Relaxed point defects in Sr5Si2P6 (Pbam)

Each is one defect in a periodic cell, named by the atoms that it adds and removes. Nearby atoms may have rearranged, and its site needn't be the most stable one. Unless it was free, the lattice is the bulk crystal's, which may come from another functional.

One interstitial Sr atom (P36Si12Sr31, charge +1, atomic moments summing to 0.4 μB), relaxed in r2SCAN:
79
Lattice="0 0 11.8788 12.0094 0 0 0 13.6895 0" pbc="T T T"
Sr 11.868 0.127 0.022
Sr 4.532 0.918 0.016
Sr 6.079 6.807 0.015
P 7.83 9.245 0.041
Sr 4.578 10.059 0.022
P 1.742 11.256 0.014
Sr 7.518 12.712 0.007
Sr 10.636 3.605 1.852
P 2.084 0.885 1.992
P 7.074 1.407 2.033
P 1.092 5.26 1.963
Si 3.37 5.434 1.962
P 8.343 5.827 1.968
P 3.879 7.645 1.972
Si 8.797 8.117 1.971
P 11.022 8.273 1.978
P 4.89 12.241 1.996
Si 2.644 12.343 1.975
P 9.838 12.629 2.076
Si 9.216 1.033 2.369
Sr 6.052 6.798 3.93
Sr 1.555 7.786 3.943
P 7.821 9.207 3.935
Sr 4.51 0.877 3.994
P 4.264 4.368 3.964
Sr 4.567 10.028 3.958
Sr 10.609 10.39 4.013
P 1.778 11.184 3.961
Sr 7.438 12.562 4.031
Sr 0.026 13.59 4.017
Sr 1.582 3.153 4.07
Sr 7.374 3.562 4.063
Sr 10.564 6.074 4.149
P 10.134 2.22 4.208
P 1.104 5.396 5.938
P 3.903 7.699 5.923
P 2.141 0.812 5.976
Si 9.24 1.177 6.024
P 7.011 1.33 5.974
Si 3.344 5.506 5.954
P 8.15 5.942 5.955
Si 8.683 8.158 5.974
P 10.928 8.271 6.022
P 4.903 12.18 5.956
Si 2.675 12.285 5.968
P 9.833 12.694 5.983
P 10.175 2.352 7.755
Sr 4.523 0.926 7.948
Sr 7.407 3.575 7.916
P 4.235 4.381 7.905
Sr 10.529 5.789 7.944
Sr 6.013 6.833 7.904
Sr 1.501 7.841 7.91
P 7.767 9.287 7.913
Sr 4.565 10.043 7.945
Sr 10.56 10.491 7.94
P 1.769 11.196 7.944
Sr 0.004 13.649 7.945
Sr 1.389 3.204 7.954
Sr 7.448 12.629 7.964
Si 9.369 1.368 9.706
P 2.145 0.819 9.908
P 7.111 1.378 9.879
P 1.181 5.477 9.864
Si 3.398 5.55 9.867
P 8.131 5.984 9.862
P 3.954 7.739 9.914
Si 8.675 8.185 9.873
P 10.927 8.323 9.853
P 4.924 12.218 9.923
Si 2.681 12.315 9.925
P 9.868 12.829 9.916
P 10.494 2.772 11.07
Sr 10.577 6.079 11.619
Sr 1.626 3.207 11.697
Sr 7.539 3.52 11.791
P 4.323 4.378 11.872
Sr 1.554 7.83 11.861
Sr 10.624 10.47 11.876

One interstitial Si atom (P36Si13Sr30, charge +4), relaxed in r2SCAN:
79
Lattice="0 0 11.8788 12.0094 0 0 0 13.6895 0" pbc="T T T"
P 10.307 2.455 0.026
Sr 1.479 3.186 0.003
Sr 10.534 5.921 0.024
Sr 6.035 6.817 0.002
Sr 1.476 7.841 0.017
Sr 4.6 10.057 0.011
P 1.805 11.195 0.009
P 4.323 4.285 0.244
P 2.12 0.838 1.979
Si 9.829 1.403 1.985
P 6.564 1.734 1.987
Si 5.134 3.305 1.997
P 1.099 5.386 1.975
Si 3.3 5.547 1.985
P 8.155 5.953 1.979
P 3.885 7.706 1.978
Si 8.68 8.17 1.981
P 10.919 8.296 1.981
P 4.958 12.22 1.979
Si 2.699 12.326 1.976
P 9.783 12.925 1.98
P 4.31 4.293 3.749
P 10.309 2.457 3.944
Sr 1.471 3.183 3.943
Sr 10.54 5.92 3.936
Sr 1.475 7.85 3.928
P 1.808 11.196 3.945
Sr 4.431 0.814 4.034
Sr 6.037 6.819 3.954
P 7.78 9.284 3.966
Sr 4.604 10.059 3.95
Sr 10.572 10.434 3.972
Sr 7.458 12.684 3.995
Sr 0.058 13.612 4.005
Sr 7.596 3.643 4.055
P 7.101 1.408 5.927
P 1.053 5.402 5.918
P 8.153 5.955 5.939
Si 8.675 8.175 5.943
P 10.917 8.269 5.949
P 9.857 12.762 5.931
P 2.111 0.848 5.967
Si 9.32 1.247 5.991
P 3.847 7.739 5.953
P 4.909 12.217 5.955
Si 2.668 12.314 5.955
Si 3.129 5.732 6.314
Sr 4.509 0.92 7.923
P 10.217 2.407 7.918
Sr 1.366 3.138 7.911
Sr 7.447 3.586 7.923
P 4.144 4.455 7.906
Sr 10.486 5.855 7.919
Sr 6.07 6.845 7.915
Sr 1.316 8.068 7.905
P 7.775 9.289 7.919
Sr 4.6 10.066 7.922
Sr 10.518 10.467 7.921
P 1.778 11.207 7.918
Sr 7.465 12.663 7.918
Sr 11.986 13.63 7.921
Si 3.117 5.745 9.474
P 2.113 0.849 9.868
Si 9.321 1.248 9.853
P 7.102 1.405 9.921
P 1.054 5.399 9.898
P 8.151 5.951 9.894
P 3.847 7.734 9.882
Si 8.675 8.171 9.894
P 10.92 8.264 9.889
P 4.91 12.214 9.886
Si 2.669 12.317 9.884
P 9.86 12.764 9.915
Sr 4.433 0.821 11.811
Sr 7.589 3.643 11.794
Sr 7.456 12.671 11.837
Sr 0.06 13.617 11.832
P 7.779 9.282 11.867
Sr 10.575 10.431 11.865

One interstitial Si atom (P36Si13Sr30, charge +3, atomic moments summing to 0.4 μB), relaxed in r2SCAN:
79
Lattice="0 0 11.8788 12.0094 0 0 0 13.6895 0" pbc="T T T"
P 10.313 2.465 0.007
Sr 10.54 5.911 0.015
Sr 1.479 7.837 0.008
Sr 4.59 10.052 0.009
P 1.794 11.207 0.007
P 4.335 4.265 0.229
P 2.116 0.835 1.975
Si 9.631 1.422 1.976
P 6.665 1.715 1.991
Si 5.127 3.226 1.994
P 1.1 5.379 1.971
Si 3.304 5.514 1.987
P 8.155 5.951 1.979
P 3.881 7.681 1.979
Si 8.679 8.166 1.982
P 10.919 8.293 1.979
P 4.946 12.216 1.979
Si 2.687 12.326 1.98
P 9.757 12.913 1.981
P 4.308 4.257 3.769
Sr 10.543 5.916 3.944
Sr 1.479 7.843 3.938
Sr 4.431 0.825 4.028
P 10.304 2.456 3.952
Sr 1.456 3.185 3.952
Sr 6.019 6.806 3.963
P 7.773 9.278 3.964
Sr 4.593 10.055 3.958
Sr 10.564 10.444 3.967
P 1.793 11.202 3.952
Sr 7.451 12.686 3.994
Sr 0.022 13.631 3.975
Sr 7.602 3.646 4.064
P 7.1 1.412 5.932
P 1.079 5.41 5.927
P 8.15 5.963 5.945
Si 8.679 8.18 5.942
P 10.92 8.273 5.943
P 9.857 12.775 5.932
P 2.103 0.85 5.959
Si 9.327 1.273 5.971
P 3.857 7.762 5.962
P 4.905 12.225 5.953
Si 2.662 12.321 5.954
Si 3.2 5.695 6.241
Sr 4.506 0.928 7.924
P 10.218 2.415 7.921
Sr 1.383 3.158 7.91
Sr 7.437 3.591 7.925
P 4.176 4.455 7.906
Sr 10.49 5.86 7.917
Sr 6.062 6.862 7.916
Sr 1.364 7.998 7.905
P 7.781 9.299 7.919
Sr 4.594 10.08 7.923
Sr 10.542 10.464 7.92
P 1.77 11.206 7.917
Sr 7.475 12.676 7.918
Sr 11.986 13.643 7.92
Si 3.18 5.705 9.538
P 2.109 0.85 9.878
Si 9.331 1.272 9.876
P 7.102 1.408 9.917
P 1.073 5.41 9.886
P 8.151 5.96 9.89
P 3.853 7.75 9.875
Si 8.681 8.177 9.895
P 10.922 8.27 9.896
P 4.904 12.221 9.893
Si 2.661 12.321 9.88
P 9.861 12.775 9.908
Sr 4.443 0.824 11.821
Sr 7.599 3.645 11.791
Sr 7.457 12.671 11.838
Sr 1.48 3.19 11.868
Sr 6.025 6.81 11.873
P 7.777 9.28 11.871
Sr 10.569 10.444 11.87
Sr 0.024 13.639 11.859

P in place of one Sr atom (P37Si12Sr29, charge +1), relaxed in r2SCAN:
78
Lattice="0 0 11.8788 12.0094 0 0 0 13.6895 0" pbc="T T T"
Sr 0.152 0.384 0.001
Sr 4.405 0.967 0.004
P 1.678 3.817 0.001
P 3.931 4.338 0.001
Sr 4.538 10.106 0
Sr 10.635 10.561 -0.001
P 1.76 11.285 0
P 1.143 5.155 1.735
P 9.906 12.856 1.941
P 7.052 1.423 1.991
Si 9.299 1.35 1.964
P 8.093 5.945 1.967
P 3.807 7.722 2.003
Si 8.694 8.143 1.964
P 10.95 8.219 1.972
P 4.953 12.22 1.981
Si 2.708 12.331 2.002
P 2.205 0.821 2.067
Si 3.357 5.557 2.062
Sr 1.438 3.124 3.931
P 7.792 9.274 3.942
Sr 10.552 10.472 3.936
Sr 7.517 12.719 3.941
Sr 4.549 0.925 3.976
P 10.236 2.443 3.958
Sr 7.434 3.585 3.962
P 4.207 4.426 3.969
Sr 10.479 5.82 3.964
Sr 6.015 6.855 3.975
Sr 1.436 7.968 4.014
Sr 4.607 10.094 3.971
P 1.785 11.191 3.974
Sr 0.005 13.651 3.95
P 2.14 0.839 5.938
Si 9.342 1.33 5.941
P 7.101 1.413 5.936
P 1.074 5.397 5.93
Si 3.303 5.55 5.937
P 8.135 5.96 5.938
P 3.849 7.741 5.938
Si 8.68 8.172 5.937
P 10.916 8.27 5.939
P 4.929 12.246 5.941
Si 2.682 12.32 5.938
P 9.878 12.8 5.938
Sr 4.548 0.929 7.911
P 10.241 2.447 7.92
Sr 1.437 3.126 7.939
Sr 7.434 3.583 7.911
P 4.207 4.425 7.916
Sr 10.481 5.822 7.914
Sr 6.012 6.855 7.899
Sr 1.44 7.963 7.858
P 7.792 9.273 7.933
Sr 4.604 10.094 7.912
Sr 10.554 10.471 7.939
P 1.783 11.187 7.902
Sr 7.519 12.719 7.931
Sr 0.006 13.651 7.93
P 2.203 0.821 9.809
Si 3.356 5.554 9.815
P 7.053 1.423 9.884
Si 9.3 1.35 9.911
P 8.093 5.946 9.902
P 3.805 7.72 9.877
Si 8.694 8.144 9.911
P 10.951 8.219 9.906
P 4.952 12.221 9.9
Si 2.708 12.333 9.874
P 9.908 12.856 9.939
P 1.143 5.151 10.144
P 10.117 2.522 11.876
Sr 7.365 3.564 11.874
Sr 10.452 5.778 11.877
Sr 5.972 6.853 11.876
Sr 1.434 7.884 11.875
P 7.799 9.257 11.877
Sr 7.474 12.733 11.874

P in place of one Sr atom (P37Si12Sr29, charge -1), relaxed in r2SCAN:
78
Lattice="0 0 11.8788 12.0094 0 0 0 13.6895 0" pbc="T T T"
Sr 0.122 0.383 0.001
Sr 4.33 1.075 0.003
P 10.065 2.503 0
Sr 7.294 3.579 -0.001
P 1.821 4.086 0.01
P 4.051 4.454 0.022
P 1.183 5.29 1.84
P 9.874 12.846 1.941
Si 9.264 1.342 1.956
P 7.021 1.423 2.005
P 8.105 5.943 1.969
P 3.86 7.728 2.027
Si 8.686 8.149 1.957
P 10.932 8.228 1.962
P 4.928 12.223 1.974
Si 2.682 12.32 1.998
P 2.172 0.802 2.059
Si 3.442 5.49 2.158
Sr 1.459 3.163 3.886
P 7.792 9.275 3.947
Sr 10.566 10.444 3.934
Sr 7.499 12.701 3.942
Sr 12.004 13.651 3.949
Sr 4.523 0.923 3.973
P 10.224 2.431 3.953
Sr 7.424 3.594 3.968
Sr 10.518 5.83 3.953
Sr 6.012 6.853 3.984
Sr 1.49 7.86 3.982
Sr 4.58 10.072 3.966
P 1.766 11.178 3.976
P 4.213 4.438 4.069
P 2.116 0.838 5.935
Si 9.335 1.316 5.94
P 7.098 1.402 5.939
P 1.078 5.388 5.941
Si 3.335 5.516 5.94
P 8.16 5.956 5.937
P 3.85 7.742 5.94
Si 8.695 8.175 5.936
P 10.927 8.273 5.934
P 4.91 12.244 5.937
Si 2.657 12.313 5.939
P 9.868 12.783 5.939
P 4.221 4.437 7.808
Sr 4.527 0.926 7.908
P 10.225 2.433 7.927
Sr 7.424 3.594 7.909
Sr 10.521 5.828 7.916
Sr 6.013 6.854 7.889
Sr 1.491 7.853 7.9
P 7.794 9.274 7.918
Sr 4.579 10.074 7.915
Sr 10.57 10.441 7.937
P 1.765 11.18 7.897
Sr 7.5 12.701 7.932
Sr 12.003 13.651 7.927
Sr 1.463 3.164 7.994
Si 3.448 5.494 9.724
P 2.171 0.801 9.814
P 3.859 7.734 9.845
Si 9.265 1.343 9.922
P 7.02 1.424 9.875
P 8.106 5.943 9.903
Si 8.688 8.147 9.915
P 10.934 8.224 9.911
P 4.93 12.224 9.904
Si 2.686 12.322 9.877
P 9.875 12.846 9.936
P 1.193 5.281 10.044
Sr 10.484 5.754 11.875
Sr 5.93 6.83 11.872
Sr 1.499 7.8 11.875
P 7.788 9.259 11.874
Sr 4.525 10.062 11.878
Sr 10.618 10.534 11.874
P 1.738 11.267 11.876
Sr 7.42 12.737 11.875

P in place of one Sr atom (P37Si12Sr29, charge -3), loosely relaxed in r2SCAN:
78
Lattice="0 0 11.8788 12.0094 0 0 0 13.6895 0" pbc="T T T"
Sr 0.086 0.38 0.008
Sr 7.256 3.65 0.036
Sr 7.45 12.759 0.007
P 9.96 2.525 0.16
P 11.863 3.246 0.771
Si 3.38 5.596 1.918
Si 8.708 8.174 1.946
P 2.216 0.701 2.04
Si 9.196 1.301 2.05
P 1.201 5.698 1.959
P 8.158 5.969 1.956
P 4.001 7.798 1.966
P 10.927 8.293 1.953
P 4.998 12.172 1.983
Si 2.754 12.261 1.996
P 9.857 12.822 1.974
P 6.959 1.426 2.053
Sr 1.364 3.23 3.531
P 4.25 4.375 3.903
Sr 10.602 5.814 3.867
Sr 6.036 6.813 3.934
Sr 10.576 10.437 3.94
Sr 0.023 13.667 3.935
Sr 4.504 0.928 3.976
P 10.195 2.386 3.99
Sr 7.436 3.598 3.995
Sr 1.549 7.852 3.96
P 7.796 9.272 3.977
Sr 4.617 10.036 3.973
P 1.8 11.167 3.981
Sr 7.482 12.689 3.973
P 2.126 0.847 5.919
P 1.109 5.279 5.867
Si 3.338 5.43 5.887
P 8.195 5.938 5.92
P 3.912 7.656 5.921
Si 8.712 8.153 5.923
P 10.95 8.252 5.912
P 4.929 12.228 5.943
Si 2.68 12.329 5.938
P 9.874 12.766 5.937
Si 9.334 1.299 5.952
P 7.092 1.403 5.981
Sr 4.522 0.95 7.9
P 10.244 2.393 7.917
Sr 7.482 3.593 7.948
P 4.255 4.368 7.896
Sr 10.596 5.876 7.918
Sr 6.029 6.801 7.903
Sr 1.544 7.804 7.857
P 7.792 9.266 7.886
Sr 4.601 10.048 7.918
Sr 10.585 10.424 7.897
P 1.792 11.171 7.896
Sr 7.51 12.697 7.944
Sr 0.03 13.641 7.911
Sr 1.447 3.237 8.076
P 2.172 0.796 9.821
P 1.12 5.57 9.834
Si 9.325 1.267 9.87
P 7.082 1.425 9.913
Si 3.317 5.533 9.92
P 8.183 5.959 9.885
P 3.94 7.746 9.862
Si 8.722 8.173 9.901
P 10.943 8.308 9.891
P 4.949 12.246 9.887
Si 2.703 12.322 9.876
P 9.898 12.767 9.895
Sr 6.043 6.885 11.845
Sr 1.509 7.888 11.829
Sr 4.33 1.105 11.876
P 4.222 4.453 11.856
Sr 10.648 5.743 11.854
P 7.814 9.31 11.853
Sr 4.582 10.073 11.857
Sr 10.634 10.555 11.871
P 1.782 11.246 11.867

P in place of one Sr atom (P37Si12Sr29, charge -2, atomic moments summing to 0.4 μB), loosely relaxed in r2SCAN:
78
Lattice="0 0 11.8788 12.0094 0 0 0 13.6895 0" pbc="T T T"
Sr 7.478 12.81 0.012
P 10.358 2.945 0.833
P 0.444 3.49 0.808
P 1.079 5.415 1.826
Si 3.373 5.427 1.859
P 8.138 5.997 1.95
P 3.806 7.659 1.947
Si 8.696 8.181 1.931
P 10.933 8.298 1.947
P 2.179 0.704 2.03
P 7.139 1.434 2.011
P 4.982 12.188 1.973
Si 2.727 12.261 1.988
P 9.928 12.902 1.979
Si 9.386 1.414 2.279
Sr 1.433 3.143 3.768
Sr 4.529 0.901 3.941
P 4.236 4.344 3.882
Sr 10.51 5.798 3.901
Sr 5.997 6.809 3.911
Sr 1.463 7.788 3.942
P 7.773 9.274 3.949
Sr 4.576 10.027 3.946
Sr 10.562 10.448 3.93
Sr 7.498 12.682 3.945
Sr 7.443 3.591 3.964
P 1.781 11.125 3.972
Sr 0.049 13.618 3.97
P 10.24 2.379 4.205
P 2.145 0.829 5.93
P 7.074 1.378 5.945
P 1.084 5.311 5.869
Si 3.314 5.442 5.897
P 8.143 5.945 5.903
P 3.875 7.659 5.89
Si 8.674 8.158 5.91
P 10.916 8.237 5.892
P 4.912 12.196 5.921
Si 2.671 12.297 5.928
P 9.854 12.747 5.941
Si 9.321 1.273 5.993
Sr 1.517 7.821 7.845
Sr 4.502 0.926 7.886
P 10.203 2.371 7.863
Sr 7.431 3.598 7.884
P 4.233 4.364 7.874
Sr 10.557 5.876 7.905
Sr 6.003 6.81 7.891
P 7.771 9.264 7.884
Sr 4.578 10.046 7.913
Sr 10.565 10.429 7.876
P 1.78 11.166 7.893
Sr 7.467 12.657 7.922
Sr 0.026 13.633 7.903
Sr 1.422 3.235 8.087
Si 9.252 1.238 9.64
P 2.151 0.801 9.825
P 1.099 5.584 9.818
P 7.036 1.425 9.852
Si 3.298 5.529 9.89
P 8.163 5.951 9.866
P 3.928 7.733 9.865
Si 8.695 8.173 9.891
P 10.915 8.328 9.882
P 4.929 12.233 9.885
Si 2.683 12.323 9.883
P 9.873 12.782 9.875
P 4.25 4.383 11.817
Sr 10.618 5.858 11.82
Sr 6.022 6.832 11.848
Sr 1.475 7.913 11.769
Sr 0.005 0.525 11.864
Sr 4.321 1.119 11.864
Sr 7.554 3.573 11.862
P 7.792 9.309 11.854
Sr 4.571 10.073 11.856
Sr 10.625 10.594 11.872
P 1.756 11.26 11.858

Sr in place of one P atom (P35Si12Sr31, charge +1), relaxed in r2SCAN:
78
Lattice="0 0 11.8788 12.0094 0 0 0 13.6895 0" pbc="T T T"
Sr 4.488 0.973 0.019
P 10.289 2.409 0.012
Sr 1.405 3.186 0.029
Sr 7.458 3.589 0.005
P 4.183 4.426 0.002
Sr 10.463 5.825 0.026
Sr 5.95 6.828 0.012
P 7.694 9.257 0.021
Sr 7.457 12.809 0.006
Sr 4.671 10.139 0.141
Sr 10.233 10.494 0.146
Sr 1.432 7.407 0.207
P 2.167 0.853 1.987
Si 9.366 1.346 1.988
P 7.125 1.449 1.989
P 8.118 5.952 1.993
P 3.846 7.72 2.016
Si 8.671 8.139 2.04
P 10.914 8.265 1.991
Si 2.629 12.24 2.032
P 4.945 12.295 2.031
P 9.911 12.831 1.974
P 1.087 5.301 2.082
Si 3.336 5.489 2.052
Sr 4.531 0.955 3.944
P 10.256 2.464 3.973
Sr 1.476 3.147 4.002
Sr 7.448 3.611 3.973
P 4.253 4.397 3.992
Sr 10.542 5.833 3.991
Sr 6.003 6.852 3.988
Sr 1.492 7.869 3.99
P 7.802 9.288 3.979
Sr 4.601 10.108 3.995
Sr 10.612 10.472 3.99
P 1.816 11.25 4.045
Sr 7.509 12.727 3.955
Sr 0.028 13.687 3.953
P 2.165 0.884 5.928
Si 9.341 1.356 5.941
P 7.106 1.452 5.948
P 1.106 5.421 5.896
Si 3.345 5.544 5.944
P 4.954 12.295 5.945
Si 2.703 12.365 5.886
P 9.886 12.838 5.944
P 8.116 5.968 5.974
P 3.885 7.75 5.959
Si 8.68 8.159 5.953
P 10.913 8.256 5.963
Sr 1.455 7.691 7.794
P 1.802 11.326 7.755
Sr 0.014 0.053 7.917
Sr 4.541 1.002 7.906
P 10.238 2.473 7.931
Sr 1.429 3.262 7.866
Sr 7.431 3.623 7.928
Sr 10.5 5.86 7.94
P 7.79 9.309 7.944
Sr 4.599 10.13 7.893
Sr 10.521 10.514 7.85
Sr 7.501 12.749 7.926
P 4.21 4.479 7.965
Sr 5.98 6.895 7.971
P 2.204 1.138 9.813
Si 2.661 12.648 9.761
Si 9.388 1.329 9.925
P 7.145 1.43 9.902
P 1.014 5.364 9.9
Si 3.24 5.548 9.92
P 8.169 6.022 9.919
Si 8.684 8.227 9.913
P 4.888 12.258 9.913
P 9.939 12.78 9.929
P 3.692 7.859 9.966
P 10.979 8.435 9.976
Sr 1.459 10.148 10.336
Sr 0.208 13.59 11.854

Sr in place of one P atom (P35Si12Sr31, charge +3), loosely relaxed in r2SCAN:
78
Lattice="0 0 11.8788 12.0094 0 0 0 13.6895 0" pbc="T T T"
Sr 4.524 1.016 0.012
P 10.271 2.417 0.017
Sr 1.398 3.213 0.022
Sr 7.449 3.595 0.01
P 4.179 4.419 0
Sr 10.438 5.817 0.016
Sr 5.949 6.804 0.004
P 7.679 9.248 0.011
Sr 7.487 12.825 0.003
Sr 0.074 13.647 0.006
Sr 4.672 10.074 0.093
Sr 10.214 10.482 0.106
Sr 1.411 7.35 0.214
P 2.163 0.877 2.007
Si 9.355 1.349 2.004
P 7.109 1.44 2.004
Si 3.322 5.477 2.041
P 8.119 5.959 1.986
P 3.83 7.722 2.002
Si 8.671 8.144 2.021
P 10.926 8.273 1.961
P 4.944 12.279 2.019
P 9.91 12.825 1.986
P 1.073 5.285 2.082
Si 2.792 12.476 2.313
Sr 11.996 0.01 3.992
Sr 4.62 1.083 3.995
P 10.255 2.459 3.971
Sr 1.451 3.175 4.023
Sr 7.474 3.637 3.978
P 4.249 4.399 3.981
Sr 10.529 5.837 3.98
Sr 6.007 6.844 3.979
Sr 1.485 7.824 3.981
P 7.8 9.289 3.966
Sr 4.613 10.053 4.007
Sr 10.602 10.452 3.969
P 1.835 11.284 4.014
Sr 7.544 12.718 3.986
P 2.184 0.913 5.935
Si 9.342 1.366 5.948
P 1.093 5.396 5.906
Si 3.335 5.523 5.941
Si 8.686 8.157 5.938
P 10.924 8.257 5.947
P 4.984 12.304 5.929
Si 2.763 12.438 5.903
P 9.889 12.84 5.95
P 7.11 1.461 5.951
P 8.114 5.974 5.966
P 3.871 7.734 5.951
Sr 1.446 7.623 7.76
Sr 10.484 10.504 7.825
P 1.852 11.388 7.795
Sr 12 0.062 7.915
Sr 4.57 1.049 7.914
P 10.24 2.476 7.936
Sr 1.425 3.247 7.889
Sr 7.437 3.635 7.932
Sr 10.48 5.844 7.925
P 7.774 9.3 7.933
Sr 4.64 10.1 7.873
Sr 7.522 12.76 7.927
P 4.203 4.469 7.971
Sr 5.977 6.876 7.956
Si 2.747 12.599 9.729
P 2.181 1.038 9.874
Si 9.37 1.343 9.911
P 7.126 1.436 9.903
P 0.997 5.353 9.894
Si 3.225 5.529 9.918
P 8.152 6.012 9.91
Si 8.658 8.212 9.894
P 10.954 8.414 9.945
P 4.929 12.26 9.926
P 9.938 12.793 9.924
P 3.665 7.848 9.952
Sr 1.403 10.014 10.226

Sr in place of one P atom (P35Si12Sr31, charge +5), loosely relaxed in r2SCAN:
78
Lattice="0 0 11.8788 12.0094 0 0 0 13.6895 0" pbc="T T T"
Sr 11.898 0.063 0.047
P 10.214 2.445 0.015
Sr 1.382 3.24 0.033
Sr 7.398 3.581 0.012
Sr 10.433 5.808 0.03
Sr 5.971 6.755 0
P 7.719 9.215 0.005
Sr 7.515 12.825 0.025
Sr 10.209 10.468 0.132
Sr 1.392 7.365 0.2
Sr 4.797 9.915 0.151
P 2.117 0.844 1.98
Si 9.327 1.347 2.026
P 7.078 1.415 2.017
Si 3.316 5.465 2.043
P 8.121 5.944 1.992
P 3.833 7.705 2.007
Si 8.678 8.128 2.035
P 10.93 8.262 1.975
P 4.907 12.232 1.977
P 9.883 12.821 2.012
P 1.069 5.29 2.08
Si 2.845 12.551 2.468
Sr 11.967 0.012 4.011
Sr 4.661 1.17 3.986
P 10.244 2.459 3.967
Sr 1.433 3.187 4.026
Sr 7.481 3.659 3.984
P 4.243 4.391 3.986
Sr 10.527 5.835 3.988
Sr 6.011 6.834 3.984
Sr 1.479 7.801 3.991
P 7.796 9.282 3.968
Sr 4.618 10.026 4.031
Sr 10.586 10.436 3.982
Sr 7.526 12.691 4.006
P 1.846 11.303 4.056
P 2.196 0.94 5.936
Si 9.343 1.364 5.946
P 1.086 5.388 5.914
Si 3.323 5.51 5.944
Si 8.69 8.158 5.945
P 4.999 12.332 5.946
Si 2.803 12.495 5.865
P 9.86 12.83 5.945
P 7.117 1.477 5.957
P 8.123 5.977 5.969
P 3.871 7.716 5.961
P 10.932 8.259 5.958
P 1.856 11.382 7.727
Sr 4.681 1.282 7.808
Sr 1.44 7.621 7.782
Sr 4.663 10.031 7.828
Sr 10.481 10.491 7.829
Sr 11.939 0.055 7.868
P 10.233 2.462 7.949
Sr 1.396 3.255 7.881
Sr 7.496 3.676 7.946
Sr 10.504 5.854 7.92
Sr 7.518 12.719 7.911
P 4.195 4.474 7.991
Sr 5.997 6.861 7.967
P 7.796 9.291 7.956
Si 2.898 12.728 9.268
P 2.098 0.924 9.873
Si 9.347 1.33 9.902
P 7.084 1.384 9.887
P 0.987 5.335 9.902
Si 3.207 5.527 9.928
P 8.197 6.018 9.911
Si 8.715 8.212 9.901
P 9.927 12.781 9.927
P 3.646 7.871 9.963
P 11.053 8.467 9.963
P 4.801 12.128 10
Sr 1.513 10.175 10.295
Sr 4.496 0.975 11.875
P 4.161 4.404 11.872

Sr in place of one P atom (P35Si12Sr31, charge +2, atomic moments summing to 0.4 μB), loosely relaxed in r2SCAN:
78
Lattice="0 0 11.8788 12.0094 0 0 0 13.6895 0" pbc="T T T"
Sr 4.504 0.987 0.017
P 10.28 2.407 0.013
Sr 1.406 3.202 0.038
Sr 7.456 3.59 0.006
P 4.187 4.425 0
Sr 10.45 5.819 0.026
Sr 5.95 6.817 0.009
P 7.688 9.257 0.018
Sr 7.468 12.821 0.011
Sr 0.136 13.617 0.008
Sr 4.658 10.112 0.132
Sr 10.235 10.485 0.134
Sr 1.42 7.379 0.215
P 2.168 0.867 1.993
P 7.116 1.449 1.996
Si 9.358 1.35 2
Si 3.329 5.479 2.049
P 8.116 5.953 1.993
P 3.839 7.715 2.012
Si 8.671 8.138 2.033
P 10.918 8.263 1.984
P 4.946 12.289 2.023
P 9.907 12.831 1.98
P 1.078 5.299 2.085
Si 2.691 12.333 2.117
Sr 0.013 0.005 3.968
Sr 4.561 0.996 3.95
P 10.254 2.463 3.976
Sr 1.465 3.161 4.011
Sr 7.457 3.621 3.977
P 4.254 4.398 3.992
Sr 10.534 5.831 3.989
Sr 6.004 6.849 3.987
Sr 1.49 7.85 3.99
P 7.8 9.287 3.973
Sr 4.604 10.087 3.998
Sr 10.608 10.464 3.982
P 1.823 11.267 4.027
Sr 7.521 12.724 3.967
P 2.176 0.898 5.932
Si 9.339 1.361 5.944
P 7.105 1.456 5.949
P 1.097 5.411 5.903
Si 3.337 5.533 5.945
Si 8.683 8.158 5.945
P 4.97 12.301 5.941
Si 2.734 12.401 5.88
P 9.887 12.839 5.94
P 8.115 5.971 5.973
P 3.879 7.741 5.959
P 10.918 8.257 5.959
Sr 1.449 7.654 7.782
Sr 10.499 10.515 7.837
P 1.834 11.365 7.781
Sr 12.004 0.06 7.907
Sr 4.563 1.038 7.896
P 10.242 2.474 7.933
Sr 1.424 3.26 7.876
Sr 7.442 3.627 7.932
Sr 10.491 5.85 7.931
P 7.785 9.301 7.942
Sr 4.628 10.11 7.871
Sr 7.518 12.752 7.923
P 4.21 4.476 7.973
Sr 5.981 6.883 7.964
Si 2.725 12.627 9.7
P 2.186 1.076 9.84
Si 9.375 1.338 9.915
P 7.131 1.428 9.901
P 1.003 5.358 9.903
Si 3.229 5.54 9.922
P 8.165 6.019 9.915
Si 8.675 8.221 9.908
P 4.909 12.252 9.912
P 9.943 12.789 9.932
P 3.674 7.858 9.961
P 10.975 8.429 9.959
Sr 1.437 10.107 10.318
